Relaxed structures: P21/c Bi2O3(010) on F-43m BeSe(110)

3 cells of Bi2O3(010) on 6 of BeSe(110), with [101] along [1-10]; the film is strained by −1.9% and −5.0% in the plane and +3.6% along its normal. The learned potential PET-MAD placed the film on the substrate, for up to three pairs of terminations. DFT then relaxed up to 6 Å on each side of the interface, with the rest of the substrate held and the rest of the film rigid, and the same atoms of each slab alone.

The interface (60 Be, 60 Bi, 90 O and 60 Se atoms), relaxed in r2SCAN+rVV10:
270
Lattice="7.291 0 0 0 15.4665 0 0 0 51.84" pbc="T T F"
Se 0.002 1.208 6.723
Se 3.648 1.208 6.723
Se 0.002 6.363 6.723
Se 3.648 6.363 6.723
Se 0.002 11.519 6.723
Se 3.648 11.519 6.723
Be 1.825 2.209 7.271
Be 5.47 2.209 7.271
Be 1.825 7.365 7.271
Be 5.47 7.365 7.271
Be 1.825 12.52 7.271
Be 5.47 12.52 7.271
Be 0.003 0.011 8.601
Be 3.648 0.011 8.601
Be 0.003 5.167 8.601
Be 3.648 5.167 8.601
Be 0.003 10.322 8.601
Be 3.648 10.322 8.601
Se 1.824 3.871 8.663
Se 5.47 3.871 8.663
Se 1.824 9.027 8.663
Se 5.47 9.027 8.663
Se 1.824 14.182 8.663
Se 5.47 14.182 8.663
Se 0.001 1.28 10.47
Se 3.646 1.28 10.47
Be 1.824 2.573 10.492
Be 5.47 2.573 10.492
Se 0.001 6.436 10.47
Se 3.646 6.436 10.47
Be 1.824 7.729 10.492
Be 5.47 7.729 10.492
Se 0.001 11.591 10.47
Se 3.646 11.591 10.47
Be 1.824 12.884 10.492
Be 5.47 12.884 10.492
Be 0 0 12.291
Be 3.646 0 12.291
Se 1.823 3.867 12.291
Se 5.468 3.867 12.291
Be 0 5.155 12.291
Be 3.646 5.155 12.291
Se 1.823 9.022 12.291
Se 5.468 9.022 12.291
Be 0 10.311 12.291
Be 3.646 10.311 12.291
Se 1.823 14.178 12.291
Se 5.468 14.178 12.291
Se 0 1.289 14.114
Se 3.646 1.289 14.114
Be 1.823 2.578 14.114
Be 5.468 2.578 14.114
Se 0 6.444 14.114
Se 3.646 6.444 14.114
Be 1.823 7.733 14.114
Be 5.468 7.733 14.114
Se 0 11.6 14.114
Se 3.646 11.6 14.114
Be 1.823 12.889 14.114
Be 5.468 12.889 14.114
Be 0 0 15.937
Be 3.646 0 15.937
Se 1.823 3.867 15.937
Se 5.468 3.867 15.937
Be 0 5.155 15.937
Be 3.646 5.155 15.937
Se 1.823 9.022 15.937
Se 5.468 9.022 15.937
Be 0 10.311 15.937
Be 3.646 10.311 15.937
Se 1.823 14.178 15.937
Se 5.468 14.178 15.937
Se 0 1.289 17.76
Se 3.646 1.289 17.76
Be 1.823 2.578 17.76
Be 5.468 2.578 17.76
Se 0 6.444 17.76
Se 3.646 6.444 17.76
Be 1.823 7.733 17.76
Be 5.468 7.733 17.76
Se 0 11.6 17.76
Se 3.646 11.6 17.76
Be 1.823 12.889 17.76
Be 5.468 12.889 17.76
Se 5.468 3.873 19.546
Be 0.006 10.292 19.538
Se 1.833 14.194 19.547
Be 3.663 0.012 19.614
Se 1.82 3.848 19.61
Be 3.627 5.15 19.556
Be 7.29 5.176 19.645
Se 1.814 9.007 19.589
Se 5.467 9.011 19.564
Be 3.641 10.307 19.583
Se 5.475 14.178 19.582
Be 0.006 15.457 19.551
Be 5.45 2.52 21.302
Se 0.026 11.627 21.342
Be 1.893 12.893 21.335
Se 0.029 1.285 21.391
Se 3.59 6.495 21.379
Be 5.462 7.736 21.407
Se 3.645 11.606 21.373
Be 5.463 12.881 21.413
Se 3.698 1.224 21.495
Be 1.893 2.545 21.457
Se 7.252 6.412 21.542
Be 1.719 7.745 21.453
Be 3.589 4.817 22.689
Be 7.21 9.979 22.709
Be 0.026 15.109 22.788
Se 5.453 3.819 23.043
Se 5.308 9.095 23.144
Se 1.975 14.253 23.121
Se 1.832 3.778 23.329
Se 1.725 9.002 23.312
Be 3.528 10.449 23.338
Se 5.643 13.955 23.34
Be 7.235 4.986 23.595
Be 3.934 15.346 23.566
O 3.523 11.227 24.608
O 3.936 0.429 24.981
O 7.007 5.468 25.025
Bi 4.1 2.617 25.348
Bi 6.84 7.654 25.312
Bi 1.973 12.451 25.286
O 5.995 2.631 26.42
Bi 5.727 12.082 26.392
Bi 0.917 1.739 26.503
Bi 3.323 6.877 26.451
O 3.57 12.982 26.534
O 6.544 9.667 26.612
O 1.601 14.812 26.608
O 4.042 4.589 26.672
O 1.14 7.645 26.777
O 5.5 7.133 26.962
Bi 6.375 4.643 27.109
Bi 3.798 15.022 27.136
O 5.957 14.112 27.173
O 3.067 1.982 27.26
O 1.13 3.785 27.325
Bi 1.407 9.733 27.33
O 3.515 8.87 27.366
O 0.581 12.155 27.441
Bi 5.389 9.138 28.317
O 5.12 11.315 28.335
Bi 0.502 14.196 28.302
O 0.355 1.109 28.427
Bi 3.024 3.982 28.443
O 2.865 6.218 28.448
O 5.437 3.722 29.241
O 0.697 8.968 29.208
O 3 14.031 29.259
Bi 5.459 1.478 29.392
Bi 0.622 6.589 29.412
Bi 2.984 11.832 29.407
Bi 1.442 2.085 30.586
O 6.067 6.517 30.644
Bi 3.886 7.278 30.604
Bi 6.305 12.424 30.608
O 3.624 1.351 30.666
O 0.739 4.588 30.715
O 3.17 9.743 30.715
O 1.197 11.683 30.744
O 5.6 14.899 30.715
O 6.517 1.97 31.188
O 1.656 7.126 31.188
O 4.086 12.281 31.188
O 1.223 0.09 31.325
Bi 5.822 4.451 31.332
O 3.653 5.245 31.325
Bi 0.961 9.607 31.332
O 6.083 10.401 31.325
Bi 3.392 14.762 31.332
Bi 1.795 5.082 32.514
Bi 4.225 10.238 32.514
Bi 6.656 15.393 32.514
O 1.912 2.877 32.637
O 4.343 8.033 32.637
O 6.773 13.188 32.637
O 4.342 0.298 33.436
O 6.773 5.453 33.436
O 1.912 10.609 33.436
Bi 4.226 2.504 33.56
Bi 6.657 7.659 33.56
Bi 1.796 12.815 33.56
Bi 0.964 1.873 34.745
Bi 3.394 7.028 34.745
Bi 5.824 12.184 34.745
O 6.081 2.661 34.753
O 1.22 7.817 34.753
O 3.651 12.972 34.753
O 4.085 4.548 34.885
O 6.516 9.704 34.885
O 1.655 14.859 34.885
O 3.168 2.01 35.361
O 5.599 7.166 35.361
O 0.738 12.321 35.361
O 1.175 3.897 35.498
Bi 6.295 4.687 35.502
O 3.605 9.052 35.498
Bi 1.434 9.842 35.502
O 6.035 14.208 35.498
Bi 3.865 14.998 35.502
Bi 3.033 4.056 36.687
Bi 5.463 9.212 36.687
Bi 0.603 14.367 36.687
O 0.481 1.105 36.812
O 2.912 6.26 36.812
O 5.342 11.416 36.812
O 5.346 3.685 37.609
O 0.485 8.841 37.609
O 2.915 13.996 37.609
Bi 5.463 1.48 37.734
Bi 0.602 6.635 37.734
Bi 3.033 11.79 37.734
O 3.606 1.32 38.922
Bi 1.436 2.111 38.916
O 6.036 6.475 38.922
Bi 3.867 7.267 38.916
O 1.176 11.631 38.922
Bi 6.297 12.422 38.916
O 0.739 4.588 39.061
O 3.17 9.743 39.061
O 5.6 14.899 39.061
O 6.517 1.97 39.534
O 1.656 7.126 39.534
O 4.086 12.281 39.534
O 1.223 0.09 39.671
Bi 5.822 4.451 39.678
O 3.653 5.245 39.671
Bi 0.961 9.607 39.678
O 6.083 10.401 39.671
Bi 3.392 14.762 39.678
Bi 1.817 5.061 40.844
Bi 4.248 10.217 40.844
Bi 6.678 15.372 40.844
O 1.938 2.89 40.941
O 4.368 8.045 40.941
O 6.798 13.201 40.941
O 4.341 0.228 41.928
O 6.771 5.384 41.928
O 1.911 10.54 41.928
Bi 4.191 2.504 41.964
Bi 6.621 7.659 41.964
Bi 1.76 12.815 41.964
O 6.034 2.718 43.149
O 1.173 7.874 43.149
O 3.603 13.029 43.149
Bi 0.824 1.81 43.207
O 4.018 4.477 43.221
Bi 3.255 6.965 43.207
O 6.449 9.633 43.221
Bi 5.685 12.121 43.207
O 1.588 14.788 43.221
O 3.09 1.936 43.673
O 5.52 7.091 43.673
O 0.659 12.247 43.673
Bi 6.254 4.748 43.881
Bi 1.394 9.904 43.881
Bi 3.824 15.059 43.881
O 1.118 3.861 43.979
O 3.549 9.016 43.979
O 5.979 14.172 43.979
Bi 2.927 4.061 45.02
Bi 5.357 9.216 45.02
Bi 0.496 14.372 45.02
O 0.436 0.992 45.116
O 2.867 6.148 45.116
O 5.297 11.303 45.116

The strained slab of P21/c Bi2O3(010) alone (60 Bi and 90 O atoms), relaxed in r2SCAN+rVV10:
150
Lattice="7.291 0 0 0 15.4665 0 0 0 33.6" pbc="T T F"
O 4.382 0.418 6.818
O 6.812 5.573 6.817
O 1.952 10.728 6.818
Bi 4.341 2.513 6.915
Bi 6.771 7.668 6.915
Bi 1.911 12.823 6.915
Bi 1.009 1.819 8.044
O 6.139 2.696 7.962
Bi 3.439 6.974 8.044
O 1.278 7.852 7.962
Bi 5.87 12.129 8.044
O 3.709 13.007 7.963
O 4.176 4.607 8.25
O 6.606 9.762 8.251
O 1.745 14.918 8.251
O 3.24 2.086 8.706
O 1.242 3.848 8.746
Bi 6.439 4.753 8.723
O 5.67 7.242 8.706
O 3.672 9.003 8.747
Bi 1.579 9.909 8.723
O 0.809 12.397 8.706
O 6.102 14.159 8.747
Bi 4.009 15.064 8.723
O 0.486 1.172 9.978
Bi 3.067 4.066 9.961
O 2.917 6.327 9.978
Bi 5.497 9.222 9.961
O 5.347 11.483 9.978
Bi 0.637 14.377 9.961
O 5.33 3.67 10.984
O 0.469 8.826 10.984
O 2.9 13.981 10.984
Bi 5.443 1.503 11.085
Bi 0.583 6.658 11.085
Bi 3.013 11.814 11.085
O 3.63 1.333 12.286
Bi 1.452 2.122 12.272
O 6.061 6.489 12.286
Bi 3.882 7.277 12.272
O 1.2 11.644 12.286
Bi 6.313 12.433 12.272
O 0.746 4.581 12.39
O 3.177 9.736 12.39
O 5.607 14.892 12.39
O 6.524 1.963 12.863
O 1.663 7.118 12.863
O 4.093 12.274 12.863
O 1.23 0.082 13
Bi 5.829 4.444 13.007
O 3.66 5.238 13
Bi 0.969 9.599 13.007
O 6.09 10.393 13
Bi 3.399 14.755 13.007
Bi 1.802 5.075 14.189
Bi 4.232 10.23 14.189
Bi 6.663 15.386 14.189
O 1.919 2.87 14.312
O 4.35 8.025 14.312
O 6.78 13.181 14.312
O 4.349 0.29 15.111
O 6.78 5.446 15.111
O 1.919 10.601 15.111
Bi 4.234 2.496 15.235
Bi 6.664 7.652 15.235
Bi 1.803 12.807 15.235
Bi 0.971 1.865 16.42
O 6.088 2.654 16.428
Bi 3.401 7.021 16.42
O 1.227 7.809 16.428
Bi 5.831 12.176 16.42
O 3.658 12.965 16.428
O 4.093 4.541 16.56
O 6.523 9.696 16.56
O 1.662 14.852 16.56
O 3.176 2.003 17.036
O 5.606 7.158 17.036
O 0.745 12.314 17.036
O 1.182 3.889 17.173
Bi 6.302 4.679 17.177
O 3.612 9.045 17.173
Bi 1.442 9.835 17.177
O 6.042 14.2 17.173
Bi 3.872 14.99 17.177
Bi 3.04 4.049 18.362
Bi 5.47 9.204 18.362
Bi 0.61 14.36 18.362
O 0.488 1.097 18.487
O 2.919 6.253 18.487
O 5.349 11.408 18.487
O 5.353 3.678 19.284
O 0.492 8.834 19.284
O 2.922 13.989 19.284
Bi 5.47 1.472 19.409
Bi 0.609 6.628 19.409
Bi 3.04 11.783 19.409
O 3.613 1.312 20.597
Bi 1.443 2.104 20.591
O 6.043 6.468 20.597
Bi 3.874 7.259 20.591
O 1.183 11.623 20.597
Bi 6.304 12.415 20.591
O 0.746 4.581 20.736
O 3.177 9.736 20.736
O 5.607 14.892 20.736
O 6.524 1.963 21.209
O 1.663 7.118 21.209
O 4.093 12.274 21.209
O 1.23 0.082 21.346
O 3.66 5.238 21.346
O 6.09 10.393 21.346
Bi 5.829 4.444 21.353
Bi 0.969 9.599 21.353
Bi 3.399 14.755 21.353
Bi 1.825 5.054 22.519
Bi 4.255 10.21 22.519
Bi 6.685 15.365 22.519
O 1.945 2.882 22.616
O 4.375 8.038 22.616
O 6.806 13.193 22.616
O 4.348 0.221 23.603
Bi 4.198 2.496 23.639
O 6.779 5.377 23.603
Bi 6.628 7.652 23.639
O 1.918 10.532 23.603
Bi 1.768 12.807 23.639
O 6.041 2.711 24.824
O 1.18 7.866 24.824
O 3.611 13.022 24.824
Bi 0.832 1.803 24.882
O 4.025 4.47 24.896
Bi 3.262 6.958 24.882
O 6.456 9.625 24.896
Bi 5.692 12.114 24.882
O 1.595 14.781 24.896
O 3.097 1.928 25.348
O 5.527 7.084 25.348
O 0.666 12.239 25.348
Bi 6.262 4.741 25.556
Bi 1.401 9.896 25.556
Bi 3.831 15.052 25.556
O 1.125 3.853 25.654
O 3.556 9.009 25.654
O 5.986 14.165 25.654
Bi 2.934 4.053 26.695
Bi 5.364 9.209 26.695
Bi 0.503 14.364 26.695
O 0.443 0.985 26.791
O 2.874 6.14 26.791
O 5.304 11.296 26.791
